Relaxed structures from a DFT study of the hcp Ru(0001) / about 10 Å of melt-quenched W2B / hcp Ru(0001) junction

They can include metastable forms and reference structures, such as a clean host or a free molecule. Learned potentials proposed many of the starting structures, and made any amorphous part.

The stack (B19Ru120W38), relaxed in r2SCAN under constraints:
177
Lattice="9.3677 0 0 -4.6838 8.1127 0 0 0 42" pbc="T T F"
Ru 3.123 0 6.5
Ru 7.806 0 6.5
Ru 0.781 1.352 6.5
Ru 5.464 1.352 6.5
Ru -1.561 2.704 6.5
Ru 3.123 2.704 6.5
Ru 0.781 4.056 6.5
Ru 5.464 4.056 6.5
Ru -1.561 5.408 6.5
Ru 3.123 5.408 6.5
Ru -3.903 6.761 6.5
Ru 0.781 6.761 6.5
Ru 0 0 8.631
Ru 4.684 0 8.631
Ru 2.342 1.352 8.631
Ru 7.026 1.352 8.631
Ru 0 2.704 8.631
Ru 4.684 2.704 8.631
Ru -2.342 4.056 8.631
Ru 2.342 4.056 8.631
Ru 0 5.408 8.631
Ru 4.684 5.408 8.631
Ru -2.342 6.761 8.631
Ru 2.342 6.761 8.631
Ru 5.464 4.045 10.747
Ru 0.778 4.054 10.743
Ru 3.128 5.418 10.743
Ru 0.774 6.772 10.74
Ru 3.117 0.008 10.76
Ru 7.812 0.008 10.766
Ru 0.79 1.34 10.761
Ru 5.458 1.352 10.751
Ru 3.126 2.687 10.762
Ru 7.8 2.701 10.752
Ru -1.58 5.409 10.754
Ru -3.902 6.774 10.757
Ru -0.004 2.675 12.848
Ru 2.37 4.057 12.821
Ru -0.015 5.44 12.824
Ru 0.002 0.013 12.908
Ru 7.027 1.361 12.89
Ru 4.676 2.687 12.949
Ru 7.024 4.041 12.886
Ru 4.729 5.401 12.858
Ru -2.34 6.776 12.917
Ru 2.31 6.806 12.862
Ru -0.014 8.11 12.88
Ru 2.324 1.353 12.978
Ru 0.782 4.058 14.836
Ru 3.154 5.481 14.864
Ru 5.48 1.282 15.049
Ru 5.487 4.032 15.039
Ru -1.543 5.344 15.002
Ru 7.809 0.019 15.089
Ru -1.539 2.689 15.064
Ru 3.087 2.732 15.118
Ru 0.722 6.746 15.07
Ru 5.431 6.755 15.057
Ru -1.527 8.107 15.116
Ru 0.734 1.373 15.155
B 2.316 4.504 16.422
B 1.342 3.111 16.691
B 7.199 1.343 16.75
W -2.378 6.548 17.096
W 4.785 2.44 17.202
W 0.091 4.995 17.171
W 4.501 5.149 17.214
W 2.245 6.724 17.186
W 2.343 1.21 17.27
W 7.055 3.741 17.366
W 4.556 7.929 17.501
W -0.092 7.754 17.822
W -0.09 2.354 18.216
W 2.451 3.968 18.56
B 5.64 6.083 18.862
W 6.699 1.229 18.999
B 1.059 5.9 19.005
W -1.487 5.534 19.522
B 8.852 0.479 19.646
W 3.888 1.739 19.603
B 7.444 3.292 19.633
W -2.879 8.054 19.635
W 5.28 3.973 19.742
W 3.349 6.429 19.801
B 1.786 2.46 20.018
B 5.774 5.997 20.641
W 0.4 7.24 20.652
W -0.247 2.411 20.812
B 7.553 0.477 20.905
B -0.359 5.132 21.402
B 3.853 3.271 21.475
W 5.708 1.743 21.679
W 1.859 4.384 21.658
W -4.48 7.907 21.774
W 2.764 1.317 21.945
W -2.254 4.162 21.985
W -2.099 6.812 22.243
W 4.584 5.189 22.451
W 2.326 7.081 22.454
B -0.128 3.705 22.608
B -0.048 8.029 22.739
W 7.948 1.556 23.042
W 0.034 5.855 23.499
B 4.606 1.404 23.58
B 1.17 3.861 23.739
W 3.308 3.098 23.893
W 0.999 1.483 24.046
W 5.948 2.972 24.523
W 4.453 7.273 24.495
W -2.658 5.647 24.639
W 3.272 0.048 24.661
W 6.096 0.101 24.666
W 2.424 5.543 24.682
W -0.869 3.608 24.773
B 4.588 4.803 24.795
B 8.183 1.204 25.209
B 1.479 3.356 25.358
Ru 0.005 6.007 26.335
Ru 2.408 1.842 26.609
Ru 0.059 0.5 26.849
Ru 7.014 1.886 26.788
Ru 4.707 3.21 26.82
Ru 4.714 5.866 26.757
Ru 2.453 7.271 26.831
Ru 4.722 0.505 26.894
Ru -2.314 4.53 26.926
Ru -2.383 7.228 26.866
Ru 0.1 3.198 27.038
Ru 2.327 4.511 27.001
Ru 0.811 7.231 28.925
Ru 3.15 0.481 28.991
Ru 7.861 0.482 28.98
Ru 0.852 1.788 29.035
Ru 5.475 1.859 28.975
Ru -1.525 3.186 29.043
Ru 3.168 3.156 29.028
Ru 5.487 4.517 28.983
Ru 0.801 4.582 29.03
Ru -1.504 5.912 28.956
Ru 3.154 5.898 29.025
Ru -3.88 7.242 29
Ru 0.03 0.479 31.135
Ru 4.722 0.476 31.118
Ru 2.386 1.83 31.111
Ru 7.05 1.829 31.105
Ru 0.036 3.183 31.135
Ru 4.72 3.187 31.132
Ru -2.311 4.549 31.122
Ru 2.377 4.54 31.129
Ru 0.027 5.911 31.121
Ru 4.72 5.89 31.108
Ru -2.309 7.237 31.117
Ru 2.368 7.248 31.12
Ru 3.154 0.484 33.245
Ru 7.838 0.484 33.245
Ru 0.812 1.836 33.245
Ru 5.496 1.836 33.245
Ru -1.529 3.188 33.245
Ru 3.154 3.188 33.245
Ru 0.812 4.54 33.245
Ru 5.496 4.54 33.245
Ru -1.529 5.893 33.245
Ru 3.154 5.893 33.245
Ru -3.871 7.245 33.245
Ru 0.812 7.245 33.245
Ru 0.032 0.484 35.376
Ru 4.716 0.484 35.376
Ru 2.374 1.836 35.376
Ru 7.058 1.836 35.376
Ru 0.032 3.188 35.376
Ru 4.716 3.188 35.376
Ru -2.31 4.54 35.376
Ru 2.374 4.54 35.376
Ru 0.032 5.893 35.376
Ru 4.716 5.893 35.376
Ru -2.31 7.245 35.376
Ru 2.374 7.245 35.376

The stack (B19Ru120W38), relaxed in r2SCAN under constraints:
177
Lattice="9.3677 0 0 -4.6838 8.1127 0 0 0 42" pbc="T T F"
Ru 3.123 0 6.5
Ru 7.806 0 6.5
Ru 0.781 1.352 6.5
Ru 5.464 1.352 6.5
Ru -1.561 2.704 6.5
Ru 3.123 2.704 6.5
Ru 0.781 4.056 6.5
Ru 5.464 4.056 6.5
Ru -1.561 5.408 6.5
Ru 3.123 5.408 6.5
Ru -3.903 6.761 6.5
Ru 0.781 6.761 6.5
Ru 0 0 8.631
Ru 4.684 0 8.631
Ru 2.342 1.352 8.631
Ru 7.026 1.352 8.631
Ru 0 2.704 8.631
Ru 4.684 2.704 8.631
Ru -2.342 4.056 8.631
Ru 2.342 4.056 8.631
Ru 0 5.408 8.631
Ru 4.684 5.408 8.631
Ru -2.342 6.761 8.631
Ru 2.342 6.761 8.631
Ru 7.805 0.013 10.738
Ru -1.562 5.399 10.744
Ru 3.123 5.395 10.745
Ru -3.903 6.769 10.747
Ru 0.761 6.754 10.741
Ru 3.114 0.01 10.757
Ru 0.776 1.364 10.76
Ru 5.462 1.36 10.757
Ru -1.556 2.706 10.76
Ru 3.122 2.699 10.765
Ru 0.771 4.044 10.768
Ru 5.47 4.043 10.757
Ru 4.713 5.407 12.838
Ru -2.324 6.755 12.849
Ru 2.325 6.772 12.795
Ru -0.004 0.039 12.882
Ru 4.684 0.001 12.868
Ru 2.326 1.379 12.903
Ru 7.016 1.361 12.886
Ru 4.671 2.709 12.905
Ru 2.324 4.02 12.875
Ru 7.015 4.059 12.929
Ru -0.016 5.378 12.887
Ru 0.01 2.709 12.972
Ru 3.108 5.413 14.849
Ru 0.812 6.702 14.927
Ru -3.863 6.836 14.937
Ru 3.099 0.008 14.98
Ru 5.453 1.342 15.032
Ru 3.089 8.054 14.959
Ru 0.781 1.339 15.121
Ru 7.791 2.701 15.081
Ru 5.47 4.045 15.112
Ru -1.593 5.428 15.085
Ru 3.117 2.693 15.191
Ru 0.842 4.035 15.235
B 4.808 5.661 16.434
B 3.723 4.33 16.577
B -0.136 5.313 16.652
B 2.74 1.21 16.806
W -0.058 7.762 17.086
W 6.942 1.074 17.168
W 2.152 6.015 17.228
W 4.454 7.844 17.239
W -2.308 4.171 17.326
W -0.166 2.694 17.364
W -2.506 6.863 17.395
W 4.834 2.538 17.467
W 2.313 3.319 17.962
B 1.22 1.163 18.273
W 4.449 5.346 18.561
W 0.033 5.09 18.909
W 3.28 0.785 19.052
B 6.438 2.178 19.199
B 5.914 3.873 19.227
B -2.617 5.465 19.269
W 1.294 7.667 19.415
W 8.416 1.152 19.473
W -3.577 7.652 19.942
W 1.203 2.565 20.233
W 4.38 2.729 20.316
W 2.342 5.03 20.293
W -1.628 3.617 20.474
W -1.21 6.582 20.743
B 4.605 0.454 20.855
W 5.231 5.158 21.146
W 3.418 7.26 21.103
W 6.531 1.352 21.624
W 2.63 0.92 21.917
W 0.522 4.341 22.313
B -3.909 7.19 22.316
W -0.048 1.422 22.368
B 2.728 5.551 22.48
W 0.918 7.1 22.466
B -1.659 3.106 22.695
W 3.284 3.365 22.661
B 5.828 3.403 22.681
W -2.101 5.306 22.865
B -1.3 7.392 23.036
W 3.419 7.467 23.744
W 4.824 5.19 24.037
B 5.024 2.945 24.162
W 6.789 1.619 24.315
W 4.09 0.917 24.441
W -3.176 7.696 24.402
W 1.645 2.322 24.506
W -0.655 3.525 24.642
W 1.975 5.214 24.588
W -0.515 6.272 24.739
B -0.304 1.122 24.897
B 1.414 7.592 24.943
B 3.592 3.473 25.016
B -2.578 5.291 25.132
Ru 5.723 3.599 26.196
Ru 3.31 7.678 26.606
Ru 0.986 0.911 26.728
Ru 5.654 0.905 26.719
Ru 3.295 2.234 26.731
Ru 3.411 4.96 26.729
Ru 5.639 6.305 26.692
Ru -1.384 7.704 26.725
Ru 8.007 2.225 26.76
Ru 1.003 3.633 26.774
Ru -1.355 4.954 26.841
Ru 1.015 6.325 26.824
Ru 8.786 0.889 28.84
Ru 6.421 2.292 28.818
Ru 4.135 3.607 28.847
Ru 4.101 6.332 28.833
Ru 1.788 7.696 28.85
Ru 4.109 0.909 28.874
Ru 1.764 2.256 28.868
Ru -0.571 3.596 28.891
Ru 1.786 4.964 28.885
Ru 6.414 4.955 28.878
Ru -0.575 6.33 28.901
Ru -2.928 7.66 28.857
Ru 0.977 0.909 30.986
Ru 5.669 0.916 30.992
Ru 3.329 2.266 30.993
Ru 8 2.253 30.989
Ru 0.985 3.617 30.998
Ru 5.668 3.612 30.975
Ru -1.366 4.962 30.997
Ru 3.336 4.965 30.989
Ru 0.991 6.324 30.994
Ru 5.662 6.318 30.99
Ru -1.366 7.678 30.993
Ru 3.326 7.669 30.992
Ru 4.1 0.91 33.114
Ru 8.784 0.91 33.114
Ru 1.758 2.262 33.114
Ru 6.442 2.262 33.114
Ru -0.584 3.614 33.114
Ru 4.1 3.614 33.114
Ru 1.758 4.966 33.114
Ru 6.442 4.966 33.114
Ru -0.583 6.319 33.114
Ru 4.1 6.319 33.114
Ru -2.925 7.671 33.114
Ru 1.758 7.671 33.114
Ru 0.978 0.91 35.245
Ru 5.662 0.91 35.245
Ru 3.32 2.262 35.245
Ru 8.004 2.262 35.245
Ru 0.978 3.614 35.245
Ru 5.662 3.614 35.245
Ru -1.364 4.966 35.245
Ru 3.32 4.966 35.245
Ru 0.978 6.319 35.245
Ru 5.662 6.319 35.245
Ru -1.364 7.671 35.245
Ru 3.32 7.671 35.245

The stack (B19Ru120W38), relaxed in r2SCAN under constraints:
177
Lattice="9.3677 0 0 -4.6838 8.1127 0 0 0 42" pbc="T T F"
Ru 3.123 0 6.5
Ru 7.806 0 6.5
Ru 0.781 1.352 6.5
Ru 5.464 1.352 6.5
Ru -1.561 2.704 6.5
Ru 3.123 2.704 6.5
Ru 0.781 4.056 6.5
Ru 5.464 4.056 6.5
Ru -1.561 5.408 6.5
Ru 3.123 5.408 6.5
Ru -3.903 6.761 6.5
Ru 0.781 6.761 6.5
Ru 0 0 8.631
Ru 4.684 0 8.631
Ru 2.342 1.352 8.631
Ru 7.026 1.352 8.631
Ru 0 2.704 8.631
Ru 4.684 2.704 8.631
Ru -2.342 4.056 8.631
Ru 2.342 4.056 8.631
Ru 0 5.408 8.631
Ru 4.684 5.408 8.631
Ru -2.342 6.761 8.631
Ru 2.342 6.761 8.631
Ru 3.135 0.007 10.75
Ru 7.809 2.684 10.749
Ru 0.777 4.046 10.743
Ru 5.451 4.053 10.738
Ru -1.563 5.411 10.743
Ru 5.47 1.339 10.754
Ru 0.778 1.351 10.752
Ru 3.121 2.702 10.761
Ru 3.119 5.42 10.752
Ru 0.78 6.768 10.762
Ru 5.458 6.766 10.753
Ru 3.117 8.108 10.764
Ru 7.013 4.026 12.816
Ru 0.045 5.417 12.836
Ru -2.346 6.808 12.844
Ru 9.355 0.002 12.905
Ru 2.32 1.346 12.883
Ru 7.019 1.335 12.916
Ru -0.011 2.689 12.893
Ru 4.684 2.665 12.855
Ru 2.331 4.081 12.877
Ru 4.685 5.402 12.877
Ru 2.309 6.762 12.892
Ru 0.033 8.092 12.952
Ru -1.527 5.438 14.824
Ru 5.454 4.046 14.931
Ru 3.166 0.062 15.045
Ru 3.097 2.707 14.972
Ru 7.803 2.686 15.042
Ru 0.735 4.034 15.011
Ru 3.138 5.458 15.012
Ru -3.868 6.775 15.021
Ru 5.489 1.346 15.134
Ru 0.787 1.382 15.108
Ru 3.1 8.051 15.089
Ru 0.727 6.685 15.699
B -2.275 4.272 16.395
B 4.432 2.756 16.653
B -0.45 4.933 16.66
B 7.288 1.164 16.759
B 6.324 2.75 17.085
W 2.274 4.259 17.084
W 4.86 5.266 17.132
W -1.979 6.705 17.057
W -4.578 8.092 17.193
W 2.419 1.514 17.264
W -0.198 2.783 17.447
W 4.945 0.42 17.586
W 2.57 6.935 17.905
W -2.204 4.559 18.581
W 0.321 5.632 18.665
W 4.691 3.169 18.875
B 3.319 4.968 18.949
W 7.077 1.501 19.011
W -1.751 7.838 19.448
W 1.906 3.11 19.523
W 0.429 0.91 19.63
W 5.174 6.233 19.701
B 4.835 1.211 19.808
B 3.345 7.732 20.038
B 2.81 6.098 20.193
W -0.712 3.285 20.281
W 1.135 7.543 20.489
B 6.166 4.333 20.601
B 3.649 2.216 20.765
B 2.174 1.332 20.863
W 3.789 4.386 21.232
W -1.46 5.905 21.155
W 1.086 4.898 21.37
W 5.812 2.361 21.617
W 8.156 1.035 21.867
W 3.809 0.381 22.107
W -3.497 8.003 22.179
B 6.052 0.229 22.638
W 2.042 2.736 22.577
W 5.697 5.307 22.597
B 0.325 6.577 22.578
W 2.841 6.588 22.711
W -1.182 3.611 22.86
B 5.09 1.512 23.608
W -1.754 6.278 24.082
W 3.682 4.428 24.179
W 0.865 4.836 24.225
W 0.277 1.918 24.399
W 7.322 0.865 24.514
W 6.132 3.463 24.505
W 2.888 0.905 24.569
W 4.933 7.168 24.563
W 0.56 7.488 24.592
B 2.147 3.056 24.964
B 2.644 6.33 25.028
B -1.153 4.284 25.083
B 5.109 1.63 25.314
Ru 4.296 3.226 26.61
Ru 2.051 4.588 26.606
Ru -0.385 5.907 26.554
Ru -2.7 7.291 26.571
Ru 8.976 0.574 26.695
Ru 6.688 4.6 26.71
Ru 4.285 5.892 26.683
Ru 4.29 0.476 26.84
Ru 1.9 1.877 26.771
Ru 6.652 1.885 26.825
Ru -0.343 3.243 26.75
Ru 1.984 7.319 26.806
Ru 2.76 3.222 28.849
Ru 0.436 4.592 28.835
Ru 5.092 4.557 28.802
Ru -1.919 5.962 28.845
Ru 5.113 7.273 28.825
Ru 2.72 0.504 28.882
Ru 7.457 0.529 28.901
Ru 0.391 1.851 28.9
Ru 5.084 1.873 28.907
Ru 7.451 3.251 28.856
Ru 2.766 5.913 28.851
Ru 0.4 7.237 28.888
Ru 4.315 0.51 30.997
Ru 9.008 0.503 30.995
Ru 1.975 1.871 30.996
Ru 6.659 1.875 30.996
Ru -0.362 3.228 30.988
Ru 4.313 3.23 30.979
Ru 1.98 4.571 30.974
Ru 6.654 4.583 30.973
Ru -0.372 5.913 30.983
Ru 4.322 5.918 30.972
Ru -2.713 7.266 30.984
Ru 1.98 7.269 30.999
Ru 2.754 0.512 33.109
Ru 7.438 0.512 33.109
Ru 0.412 1.864 33.109
Ru 5.096 1.864 33.109
Ru 2.754 3.216 33.109
Ru 7.438 3.216 33.109
Ru 0.412 4.568 33.109
Ru 5.096 4.568 33.109
Ru -1.929 5.921 33.109
Ru 2.754 5.921 33.109
Ru 0.412 7.273 33.109
Ru 5.096 7.273 33.109
Ru 4.316 0.512 35.24
Ru 9 0.512 35.24
Ru 1.974 1.864 35.24
Ru 6.658 1.864 35.24
Ru -0.368 3.216 35.24
Ru 4.316 3.216 35.24
Ru 1.974 4.568 35.24
Ru 6.658 4.568 35.24
Ru -0.368 5.921 35.24
Ru 4.316 5.921 35.24
Ru -2.71 7.273 35.24
Ru 1.974 7.273 35.24

One of the parted halves (B19Ru72W38), relaxed in r2SCAN with the first 24 atoms held:
129
Lattice="9.3677 0 0 -4.6838 8.1127 0 0 0 42" pbc="T T F"
Ru 4.1 0.91 33.114
Ru 8.784 0.91 33.114
Ru 1.758 2.262 33.114
Ru 6.442 2.262 33.114
Ru -0.584 3.614 33.114
Ru 4.1 3.614 33.114
Ru 1.758 4.966 33.114
Ru 6.442 4.966 33.114
Ru -0.583 6.319 33.114
Ru 4.1 6.319 33.114
Ru -2.925 7.671 33.114
Ru 1.758 7.671 33.114
Ru 0.978 0.91 35.245
Ru 5.662 0.91 35.245
Ru 3.32 2.262 35.245
Ru 8.004 2.262 35.245
Ru 0.978 3.614 35.245
Ru 5.662 3.614 35.245
Ru -1.364 4.966 35.245
Ru 3.32 4.966 35.245
Ru 0.978 6.319 35.245
Ru 5.662 6.319 35.245
Ru -1.364 7.671 35.245
Ru 3.32 7.671 35.245
Ru 3.003 5.272 14.778
Ru -3.842 6.781 14.884
Ru 0.676 6.593 14.981
Ru 3.038 7.907 15.109
Ru 0.636 1.287 15.151
Ru 5.4 1.292 15.213
Ru 7.715 2.604 15.214
Ru -1.677 5.325 15.187
Ru -1.681 8.091 15.16
Ru 5.444 3.914 15.269
Ru 0.825 4.007 15.426
Ru 3.025 2.533 15.459
B 4.46 5.801 16.231
B 3.69 4.29 16.497
B -0.244 5.341 16.681
B 1.969 1.096 16.799
W 2.124 5.978 17.109
W 0.009 7.737 17.12
W 6.994 1.037 17.195
W 4.602 7.891 17.167
W -2.41 6.748 17.305
W -0.136 2.597 17.362
W -2.302 4.034 17.359
W 4.841 2.497 17.508
W 2.313 3.295 17.952
B 1.175 1.205 18.451
W 4.475 5.323 18.453
W 0.03 5.065 18.92
W 3.254 0.755 19.036
B 6.427 2.165 19.241
B 5.893 3.856 19.257
B -2.623 5.43 19.255
W 1.296 7.656 19.439
W 8.409 1.145 19.514
W -3.593 7.616 19.937
W 1.195 2.573 20.285
W 4.334 2.716 20.298
W 2.373 5.04 20.251
W -1.642 3.614 20.505
W -1.221 6.566 20.722
B 4.58 0.451 20.838
W 5.194 5.147 21.129
W 3.401 7.263 21.115
W 6.487 1.354 21.654
W 2.62 0.905 21.913
W 0.508 4.348 22.306
B -3.925 7.169 22.316
W -0.067 1.412 22.384
B 2.712 5.539 22.467
W 0.898 7.089 22.46
B -1.672 3.103 22.713
W 3.283 3.355 22.662
B 5.825 3.42 22.685
W -2.113 5.306 22.861
B -1.309 7.385 23.039
W 3.41 7.458 23.756
W 4.82 5.187 24.027
B 5.021 2.943 24.164
W 6.786 1.613 24.334
W 4.088 0.914 24.434
W -3.182 7.692 24.401
W 1.642 2.316 24.503
W -0.658 3.523 24.647
W 1.967 5.207 24.582
W -0.522 6.267 24.738
B -0.309 1.115 24.908
B 1.405 7.585 24.947
B 3.587 3.474 25.017
B -2.584 5.283 25.13
Ru 5.715 3.599 26.2
Ru 3.306 7.683 26.607
Ru 0.983 0.91 26.731
Ru 5.647 0.903 26.721
Ru 3.291 2.234 26.729
Ru 3.405 4.963 26.727
Ru 5.634 6.303 26.691
Ru -1.388 7.704 26.724
Ru 8.003 2.226 26.766
Ru 1.001 3.633 26.773
Ru -1.359 4.954 26.84
Ru 1.012 6.324 26.823
Ru 8.785 0.889 28.843
Ru 6.417 2.292 28.82
Ru 4.134 3.607 28.845
Ru 4.098 6.332 28.833
Ru 4.106 0.909 28.875
Ru 1.762 2.256 28.868
Ru -0.572 3.597 28.892
Ru 1.784 4.964 28.885
Ru 6.411 4.956 28.879
Ru -0.577 6.33 28.901
Ru -2.93 7.659 28.857
Ru 1.785 7.695 28.85
Ru 0.976 0.909 30.987
Ru 5.667 0.916 30.992
Ru 3.329 2.266 30.993
Ru 8 2.253 30.989
Ru 0.984 3.618 30.998
Ru 5.667 3.612 30.975
Ru -1.368 4.962 30.997
Ru 3.335 4.965 30.989
Ru 0.99 6.324 30.994
Ru 5.661 6.318 30.99
Ru -1.367 7.678 30.993
Ru 3.325 7.669 30.992

One of the parted halves (Ru48), relaxed in r2SCAN with the first 24 atoms held:
48
Lattice="9.3677 0 0 -4.6838 8.1127 0 0 0 42" pbc="T T F"
Ru 3.123 0 6.5
Ru 7.806 0 6.5
Ru 0.781 1.352 6.5
Ru 5.464 1.352 6.5
Ru -1.561 2.704 6.5
Ru 3.123 2.704 6.5
Ru 0.781 4.056 6.5
Ru 5.464 4.056 6.5
Ru -1.561 5.408 6.5
Ru 3.123 5.408 6.5
Ru -3.903 6.761 6.5
Ru 0.781 6.761 6.5
Ru 0 0 8.631
Ru 4.684 0 8.631
Ru 2.342 1.352 8.631
Ru 7.026 1.352 8.631
Ru 0 2.704 8.631
Ru 4.684 2.704 8.631
Ru -2.342 4.056 8.631
Ru 2.342 4.056 8.631
Ru 0 5.408 8.631
Ru 4.684 5.408 8.631
Ru -2.342 6.761 8.631
Ru 2.342 6.761 8.631
Ru 3.12 0 10.763
Ru 7.804 0 10.763
Ru 0.778 1.352 10.764
Ru 5.462 1.352 10.763
Ru 3.12 2.704 10.763
Ru 7.804 2.704 10.763
Ru 0.778 4.056 10.763
Ru 5.462 4.056 10.764
Ru -1.564 5.409 10.763
Ru 3.12 5.409 10.763
Ru 0.778 6.76 10.764
Ru 5.462 6.76 10.763
Ru 9.364 0.001 12.814
Ru 2.338 1.352 12.813
Ru 7.022 1.353 12.814
Ru -0.004 2.703 12.813
Ru 4.68 2.704 12.814
Ru 2.339 4.057 12.814
Ru 7.021 4.056 12.813
Ru -0.004 5.409 12.814
Ru 4.68 5.408 12.813
Ru -2.346 6.761 12.814
Ru 2.337 6.76 12.814
Ru -0.003 8.111 12.813

One of the parted halves (B19Ru72W38), relaxed in r2SCAN with the first 24 atoms held:
129
Lattice="9.3677 0 0 -4.6838 8.1127 0 0 0 42" pbc="T T F"
Ru 2.754 0.512 33.109
Ru 7.438 0.512 33.109
Ru 0.412 1.864 33.109
Ru 5.096 1.864 33.109
Ru 2.754 3.216 33.109
Ru 7.438 3.216 33.109
Ru 0.412 4.568 33.109
Ru 5.096 4.568 33.109
Ru -1.929 5.921 33.109
Ru 2.754 5.921 33.109
Ru 0.412 7.273 33.109
Ru 5.096 7.273 33.109
Ru 4.316 0.512 35.24
Ru 9 0.512 35.24
Ru 1.974 1.864 35.24
Ru 6.658 1.864 35.24
Ru -0.368 3.216 35.24
Ru 4.316 3.216 35.24
Ru 1.974 4.568 35.24
Ru 6.658 4.568 35.24
Ru -0.368 5.921 35.24
Ru 4.316 5.921 35.24
Ru -2.71 7.273 35.24
Ru 1.974 7.273 35.24
Ru -1.695 5.47 14.784
Ru 5.241 4.102 14.909
Ru 2.905 2.75 15.038
Ru 3.073 0.147 15.143
Ru 5.359 6.872 15.119
Ru 7.612 2.712 15.248
Ru 0.584 4.05 15.153
Ru 2.962 5.57 15.234
Ru 0.604 1.43 15.293
Ru 5.323 1.379 15.313
Ru 2.934 8.073 15.308
Ru 0.554 6.706 15.808
B 6.784 4.4 16.284
B 4.34 2.85 16.602
B -0.733 4.948 16.576
B 7.232 1.265 16.807
W -2.192 6.758 16.993
B 6.221 2.751 17.079
W 2.251 4.139 17.136
W 4.732 5.312 17.09
W 9.324 0.008 17.312
W 2.307 1.483 17.268
W -0.163 2.835 17.449
W 4.839 0.436 17.627
W 2.404 6.865 17.759
W -2.278 4.569 18.531
W 0.186 5.623 18.604
W 4.655 3.176 18.871
W 7.024 1.508 18.991
B 3.282 4.965 18.969
W -1.794 7.803 19.454
W 1.885 3.139 19.603
W 0.431 0.98 19.699
W 5.135 6.232 19.703
B 4.795 1.215 19.82
B 3.33 7.748 19.777
B 2.818 6.135 20.22
W -0.787 3.297 20.273
W 1.116 7.523 20.455
B 6.161 4.323 20.591
B 3.653 2.237 20.783
B 2.202 1.331 20.885
W 3.79 4.405 21.243
W -1.486 5.896 21.151
W 1.058 4.901 21.36
W 5.809 2.352 21.615
W 8.146 0.967 21.825
W 3.816 0.377 22.101
W -3.488 8.017 22.202
B 6.044 0.205 22.619
W 2.053 2.75 22.591
W 5.697 5.302 22.605
B 0.31 6.573 22.569
W 2.806 6.556 22.737
W -1.181 3.574 22.86
B 5.092 1.499 23.606
W -1.755 6.266 24.08
W 3.695 4.421 24.205
W 0.859 4.826 24.226
W 0.282 1.898 24.383
W 7.315 0.858 24.488
W 6.14 3.444 24.501
W 2.897 0.904 24.573
W 4.927 7.151 24.564
W 0.554 7.479 24.59
B 2.142 3.051 24.972
B 2.634 6.314 25.044
B -1.157 4.278 25.08
B 5.112 1.62 25.313
Ru 4.296 3.218 26.611
Ru 2.048 4.582 26.605
Ru -0.388 5.902 26.552
Ru -2.7 7.286 26.569
Ru 8.973 0.569 26.683
Ru -0.343 3.237 26.74
Ru 6.684 4.596 26.708
Ru 4.282 5.887 26.688
Ru 4.29 0.47 26.841
Ru 1.897 1.871 26.772
Ru 6.654 1.877 26.822
Ru 1.982 7.317 26.806
Ru 2.759 3.217 28.85
Ru 0.434 4.588 28.833
Ru 5.092 4.553 28.803
Ru -1.921 5.958 28.845
Ru 5.112 7.272 28.824
Ru 2.719 0.501 28.882
Ru 7.457 0.526 28.9
Ru 0.39 1.847 28.898
Ru 5.086 1.869 28.907
Ru 7.451 3.247 28.851
Ru 2.764 5.91 28.851
Ru 0.4 7.231 28.89
Ru 4.315 0.508 30.996
Ru 9.007 0.502 30.994
Ru 1.974 1.869 30.996
Ru 6.66 1.874 30.996
Ru -0.363 3.226 30.986
Ru 4.313 3.228 30.979
Ru 1.979 4.569 30.974
Ru 6.655 4.58 30.973
Ru -0.373 5.911 30.983
Ru 4.321 5.917 30.972
Ru -2.713 7.264 30.983
Ru 1.98 7.267 30.999
